Relaxed crystal structures

Lu7Nb8WC16 (P-1), relaxed in r2SCAN:
{"group": "P-1", "cell": {"a": 7.306, "b": 7.311, "c": 8.588, "alpha": 75.41, "beta": 65.19, "gamma": 71.97}, "sites": [["Lu", "1a", 0, 0, 0], ["Lu", "2i", 0.1277, 0.8736, 0.6237], ["Lu", "2i", 0.2501, 0.7496, 0.2507], ["Lu", "2i", 0.376, 0.6237, 0.8732], ["Nb", "2i", 0.0634, 0.4391, 0.8126], ["Nb", "2i", 0.1881, 0.3135, 0.4379], ["Nb", "2i", 0.3131, 0.1871, 0.0638], ["Nb", "2i", 0.4368, 0.0634, 0.6879], ["W", "1h", 0.5, 0.5, 0.5], ["C", "2i", 0.02, 0.7075, 0.9125], ["C", "2i", 0.1084, 0.1674, 0.7104], ["C", "2i", 0.163, 0.5821, 0.5345], ["C", "2i", 0.2312, 0.0424, 0.3359], ["C", "2i", 0.2688, 0.4589, 0.1634], ["C", "2i", 0.3564, 0.9163, 0.9611], ["C", "2i", 0.4027, 0.3419, 0.7711], ["C", "2i", 0.4817, 0.7756, 0.5843]]}

Lu7Nb8CrC16 (P-1), relaxed in r2SCAN:
{"group": "P-1", "cell": {"a": 7.324, "b": 7.325, "c": 8.58, "alpha": 65.25, "beta": 75.44, "gamma": 71.71}, "sites": [["Lu", "1a", 0, 0, 0], ["Lu", "2i", 0.1282, 0.8708, 0.3771], ["Lu", "2i", 0.2524, 0.7488, 0.748], ["Lu", "2i", 0.3764, 0.624, 0.1283], ["Nb", "2i", 0.0678, 0.4359, 0.6875], ["Nb", "2i", 0.1871, 0.313, 0.0644], ["Nb", "2i", 0.3131, 0.1909, 0.4393], ["Nb", "2i", 0.4395, 0.0652, 0.8097], ["Cr", "1h", 0.5, 0.5, 0.5], ["C", "2i", 0.0411, 0.2315, 0.3362], ["C", "2i", 0.0837, 0.6442, 0.0381], ["C", "2i", 0.1664, 0.107, 0.7111], ["C", "2i", 0.2189, 0.5156, 0.4169], ["C", "2i", 0.2918, 0.979, 0.0892], ["C", "2i", 0.3371, 0.3978, 0.7777], ["C", "2i", 0.4197, 0.8445, 0.4636], ["C", "2i", 0.4588, 0.27, 0.1628]]}

Lu7Nb8CrC16 (P-1), no spin, relaxed in r2SCAN:
{"group": "P-1", "cell": {"a": 7.303, "b": 7.301, "c": 8.567, "alpha": 65.22, "beta": 75.4, "gamma": 71.87}, "sites": [["Lu", "1a", 0, 0, 0], ["Lu", "2i", 0.1282, 0.8707, 0.377], ["Lu", "2i", 0.2518, 0.749, 0.748], ["Lu", "2i", 0.3767, 0.6236, 0.1286], ["Nb", "2i", 0.0662, 0.437, 0.6868], ["Nb", "2i", 0.1882, 0.3134, 0.0618], ["Nb", "2i", 0.3139, 0.1897, 0.438], ["Nb", "2i", 0.4395, 0.0664, 0.8095], ["Cr", "1h", 0.5, 0.5, 0.5], ["C", "2i", 0.0416, 0.231, 0.3364], ["C", "2i", 0.0841, 0.6441, 0.0382], ["C", "2i", 0.1673, 0.1083, 0.7104], ["C", "2i", 0.2237, 0.5165, 0.4169], ["C", "2i", 0.2923, 0.979, 0.0889], ["C", "2i", 0.3394, 0.4006, 0.7739], ["C", "2i", 0.4193, 0.8389, 0.4644], ["C", "2i", 0.4588, 0.2698, 0.1634]]}

Lu7Nb8CrC16 (P-1), relaxed in PBEsol:
{"group": "P-1", "cell": {"a": 7.246, "b": 7.25, "c": 8.495, "alpha": 75.43, "beta": 65.22, "gamma": 71.77}, "sites": [["Lu", "1a", 0, 0, 0], ["Lu", "2i", 0.129, 0.8719, 0.6232], ["Lu", "2i", 0.2513, 0.7483, 0.252], ["Lu", "2i", 0.3764, 0.6232, 0.8716], ["Nb", "2i", 0.0659, 0.4382, 0.8099], ["Nb", "2i", 0.1882, 0.3134, 0.4381], ["Nb", "2i", 0.3133, 0.1884, 0.0612], ["Nb", "2i", 0.4371, 0.0636, 0.6868], ["Cr", "1h", 0.5, 0.5, 0.5], ["C", "2i", 0.0213, 0.7084, 0.9115], ["C", "2i", 0.1065, 0.1662, 0.7112], ["C", "2i", 0.1597, 0.5811, 0.5354], ["C", "2i", 0.2303, 0.0416, 0.3367], ["C", "2i", 0.27, 0.4598, 0.1625], ["C", "2i", 0.3553, 0.9155, 0.9621], ["C", "2i", 0.4004, 0.339, 0.7746], ["C", "2i", 0.483, 0.7789, 0.5839]]}

CaLu7Nb8C16 (P-1), relaxed in r2SCAN:
{"group": "P-1", "cell": {"a": 7.397, "b": 7.397, "c": 8.636, "alpha": 65.36, "beta": 75.52, "gamma": 71.41}, "sites": [["Ca", "1a", 0, 0, 0], ["Lu", "1h", 0.5, 0.5, 0.5], ["Lu", "2i", 0.1252, 0.8749, 0.3747], ["Lu", "2i", 0.2495, 0.7508, 0.7505], ["Lu", "2i", 0.3742, 0.6247, 0.1252], ["Nb", "2i", 0.0633, 0.4368, 0.6884], ["Nb", "2i", 0.187, 0.312, 0.0624], ["Nb", "2i", 0.3126, 0.1873, 0.4381], ["Nb", "2i", 0.4374, 0.0622, 0.8135], ["C", "2i", 0.0417, 0.2296, 0.3369], ["C", "2i", 0.0839, 0.6361, 0.0399], ["C", "2i", 0.1702, 0.1105, 0.7046], ["C", "2i", 0.2088, 0.5204, 0.4116], ["C", "2i", 0.2983, 0.9811, 0.0887], ["C", "2i", 0.3332, 0.3952, 0.787], ["C", "2i", 0.4155, 0.8554, 0.4633], ["C", "2i", 0.4609, 0.2695, 0.1616]]}

Lu7HfNb8C16 (P-1), relaxed in r2SCAN:
{"group": "P-1", "cell": {"a": 7.349, "b": 7.35, "c": 8.615, "alpha": 75.45, "beta": 65.26, "gamma": 71.75}, "sites": [["Lu", "1a", 0, 0, 0], ["Lu", "2i", 0.126, 0.8748, 0.6245], ["Lu", "2i", 0.2499, 0.7498, 0.2501], ["Lu", "2i", 0.3753, 0.6246, 0.8745], ["Hf", "1h", 0.5, 0.5, 0.5], ["Nb", "2i", 0.0623, 0.4386, 0.8127], ["Nb", "2i", 0.188, 0.3123, 0.4379], ["Nb", "2i", 0.3125, 0.1873, 0.0635], ["Nb", "2i", 0.4368, 0.0636, 0.6882], ["C", "2i", 0.0192, 0.7083, 0.9128], ["C", "2i", 0.1068, 0.1663, 0.7115], ["C", "2i", 0.1518, 0.583, 0.5362], ["C", "2i", 0.231, 0.0424, 0.3367], ["C", "2i", 0.269, 0.4588, 0.1626], ["C", "2i", 0.3558, 0.9169, 0.9616], ["C", "2i", 0.3981, 0.3371, 0.7807], ["C", "2i", 0.4809, 0.7846, 0.5859]]}

BaLu7Nb8C16 (P-1), no spin, relaxed in r2SCAN:
{"group": "P-1", "cell": {"a": 7.485, "b": 7.483, "c": 8.708, "alpha": 65.56, "beta": 75.59, "gamma": 70.95}, "sites": [["Ba", "1a", 0, 0, 0], ["Lu", "1h", 0.5, 0.5, 0.5], ["Lu", "2i", 0.1254, 0.8747, 0.3771], ["Lu", "2i", 0.2509, 0.7511, 0.7489], ["Lu", "2i", 0.3752, 0.6221, 0.1272], ["Nb", "2i", 0.0613, 0.449, 0.6855], ["Nb", "2i", 0.1965, 0.3118, 0.061], ["Nb", "2i", 0.3124, 0.1913, 0.438], ["Nb", "2i", 0.4424, 0.0662, 0.8038], ["C", "2i", 0.0405, 0.23, 0.3383], ["C", "2i", 0.0827, 0.622, 0.0473], ["C", "2i", 0.1808, 0.1151, 0.6929], ["C", "2i", 0.2086, 0.5207, 0.4096], ["C", "2i", 0.3066, 0.9868, 0.0924], ["C", "2i", 0.3346, 0.398, 0.7865], ["C", "2i", 0.4157, 0.8534, 0.4631], ["C", "2i", 0.4633, 0.269, 0.1603]]}

Lu7ScNb8C16 (P-1), no spin, relaxed in r2SCAN:
{"group": "P-1", "cell": {"a": 7.355, "b": 7.355, "c": 8.609, "alpha": 75.48, "beta": 65.29, "gamma": 71.65}, "sites": [["Lu", "1a", 0, 0, 0], ["Lu", "2i", 0.1263, 0.874, 0.6243], ["Lu", "2i", 0.2504, 0.7491, 0.2508], ["Lu", "2i", 0.3753, 0.6246, 0.8739], ["Sc", "1h", 0.5, 0.5, 0.5], ["Nb", "2i", 0.0639, 0.4383, 0.8113], ["Nb", "2i", 0.1892, 0.313, 0.4381], ["Nb", "2i", 0.3126, 0.1873, 0.0633], ["Nb", "2i", 0.4373, 0.0648, 0.687], ["C", "2i", 0.0197, 0.7086, 0.9121], ["C", "2i", 0.1061, 0.1664, 0.7119], ["C", "2i", 0.1481, 0.5824, 0.5372], ["C", "2i", 0.2308, 0.0411, 0.3372], ["C", "2i", 0.2697, 0.4586, 0.1627], ["C", "2i", 0.3557, 0.9162, 0.9624], ["C", "2i", 0.3955, 0.335, 0.7844], ["C", "2i", 0.4816, 0.7881, 0.586]]}

Lu7TiNb8C16 (P-1), relaxed in r2SCAN:
{"group": "P-1", "cell": {"a": 7.324, "b": 7.324, "c": 8.59, "alpha": 75.43, "beta": 65.24, "gamma": 71.8}, "sites": [["Lu", "1a", 0, 0, 0], ["Lu", "2i", 0.128, 0.8733, 0.6234], ["Lu", "2i", 0.2505, 0.7484, 0.2512], ["Lu", "2i", 0.3757, 0.624, 0.8729], ["Ti", "1h", 0.5, 0.5, 0.5], ["Nb", "2i", 0.064, 0.4397, 0.8112], ["Nb", "2i", 0.1906, 0.3131, 0.4389], ["Nb", "2i", 0.3126, 0.1866, 0.0652], ["Nb", "2i", 0.4361, 0.0675, 0.6879], ["C", "2i", 0.0198, 0.7082, 0.9119], ["C", "2i", 0.1076, 0.1664, 0.7108], ["C", "2i", 0.1578, 0.581, 0.5356], ["C", "2i", 0.2312, 0.042, 0.3363], ["C", "2i", 0.2695, 0.4588, 0.1627], ["C", "2i", 0.3558, 0.9168, 0.9615], ["C", "2i", 0.3997, 0.3394, 0.7754], ["C", "2i", 0.4826, 0.779, 0.5836]]}

Lu7Nb8AlC16 (P-1), no spin, relaxed in r2SCAN:
{"group": "P-1", "cell": {"a": 7.332, "b": 7.332, "c": 8.579, "alpha": 75.48, "beta": 65.31, "gamma": 71.62}, "sites": [["Lu", "1a", 0, 0, 0], ["Lu", "2i", 0.129, 0.8715, 0.6232], ["Lu", "2i", 0.2518, 0.7475, 0.2523], ["Lu", "2i", 0.3762, 0.6235, 0.8714], ["Al", "1h", 0.5, 0.5, 0.5], ["Nb", "2i", 0.0639, 0.4384, 0.8108], ["Nb", "2i", 0.1893, 0.3122, 0.4393], ["Nb", "2i", 0.313, 0.1872, 0.064], ["Nb", "2i", 0.436, 0.0659, 0.6874], ["C", "2i", 0.0204, 0.7082, 0.9115], ["C", "2i", 0.106, 0.166, 0.7115], ["C", "2i", 0.1541, 0.5801, 0.5368], ["C", "2i", 0.2313, 0.0413, 0.3368], ["C", "2i", 0.2698, 0.4589, 0.1627], ["C", "2i", 0.356, 0.9163, 0.9619], ["C", "2i", 0.397, 0.337, 0.7785], ["C", "2i", 0.4838, 0.7825, 0.5833]]}

SrLu7Nb8C16 (P-1), relaxed in r2SCAN:
{"group": "P-1", "cell": {"a": 7.436, "b": 7.436, "c": 8.668, "alpha": 65.41, "beta": 75.52, "gamma": 71.27}, "sites": [["Sr", "1a", 0, 0, 0], ["Lu", "1h", 0.5, 0.5, 0.5], ["Lu", "2i", 0.1256, 0.8745, 0.3762], ["Lu", "2i", 0.2504, 0.7505, 0.7496], ["Lu", "2i", 0.3753, 0.6231, 0.1262], ["Nb", "2i", 0.0641, 0.44, 0.6862], ["Nb", "2i", 0.1888, 0.3134, 0.0629], ["Nb", "2i", 0.313, 0.1879, 0.4379], ["Nb", "2i", 0.4397, 0.0631, 0.8116], ["C", "2i", 0.0415, 0.2297, 0.3368], ["C", "2i", 0.0852, 0.629, 0.0418], ["C", "2i", 0.1732, 0.1136, 0.6985], ["C", "2i", 0.2087, 0.5206, 0.4117], ["C", "2i", 0.3037, 0.9808, 0.0907], ["C", "2i", 0.3334, 0.3962, 0.7862], ["C", "2i", 0.4155, 0.8552, 0.4634], ["C", "2i", 0.4613, 0.2696, 0.1612]]}

Lu7Nb8MoC16 (P-1), relaxed in r2SCAN:
{"group": "P-1", "cell": {"a": 7.31, "b": 7.315, "c": 8.585, "alpha": 75.41, "beta": 65.2, "gamma": 71.92}, "sites": [["Lu", "1a", 0, 0, 0], ["Lu", "2i", 0.1275, 0.8733, 0.624], ["Lu", "2i", 0.2502, 0.7497, 0.251], ["Lu", "2i", 0.3761, 0.6239, 0.8729], ["Nb", "2i", 0.065, 0.4386, 0.8112], ["Nb", "2i", 0.1875, 0.314, 0.4368], ["Nb", "2i", 0.3136, 0.1882, 0.0609], ["Nb", "2i", 0.4378, 0.0629, 0.6867], ["Mo", "1h", 0.5, 0.5, 0.5], ["C", "2i", 0.0203, 0.7077, 0.9122], ["C", "2i", 0.1084, 0.1679, 0.7107], ["C", "2i", 0.1588, 0.5829, 0.5354], ["C", "2i", 0.2309, 0.0419, 0.3365], ["C", "2i", 0.2692, 0.4588, 0.1636], ["C", "2i", 0.3562, 0.9159, 0.9618], ["C", "2i", 0.4011, 0.3397, 0.7753], ["C", "2i", 0.4813, 0.7789, 0.5852]]}

Lu7Nb8VC16 (P-1), relaxed in r2SCAN:
{"group": "P-1", "cell": {"a": 7.306, "b": 7.307, "c": 8.577, "alpha": 75.41, "beta": 65.22, "gamma": 71.89}, "sites": [["Lu", "1a", 0, 0, 0], ["Lu", "2i", 0.1291, 0.8725, 0.6229], ["Lu", "2i", 0.2508, 0.7483, 0.2516], ["Lu", "2i", 0.3761, 0.6235, 0.872], ["Nb", "2i", 0.0644, 0.4399, 0.811], ["Nb", "2i", 0.1905, 0.3138, 0.4389], ["Nb", "2i", 0.3128, 0.1867, 0.0654], ["Nb", "2i", 0.4359, 0.0677, 0.6878], ["V", "1h", 0.5, 0.5, 0.5], ["C", "2i", 0.0203, 0.7078, 0.9116], ["C", "2i", 0.1084, 0.167, 0.7103], ["C", "2i", 0.1624, 0.5805, 0.5349], ["C", "2i", 0.2312, 0.042, 0.3359], ["C", "2i", 0.2695, 0.4586, 0.163], ["C", "2i", 0.356, 0.9165, 0.9612], ["C", "2i", 0.4016, 0.3414, 0.7711], ["C", "2i", 0.4831, 0.7748, 0.5827]]}
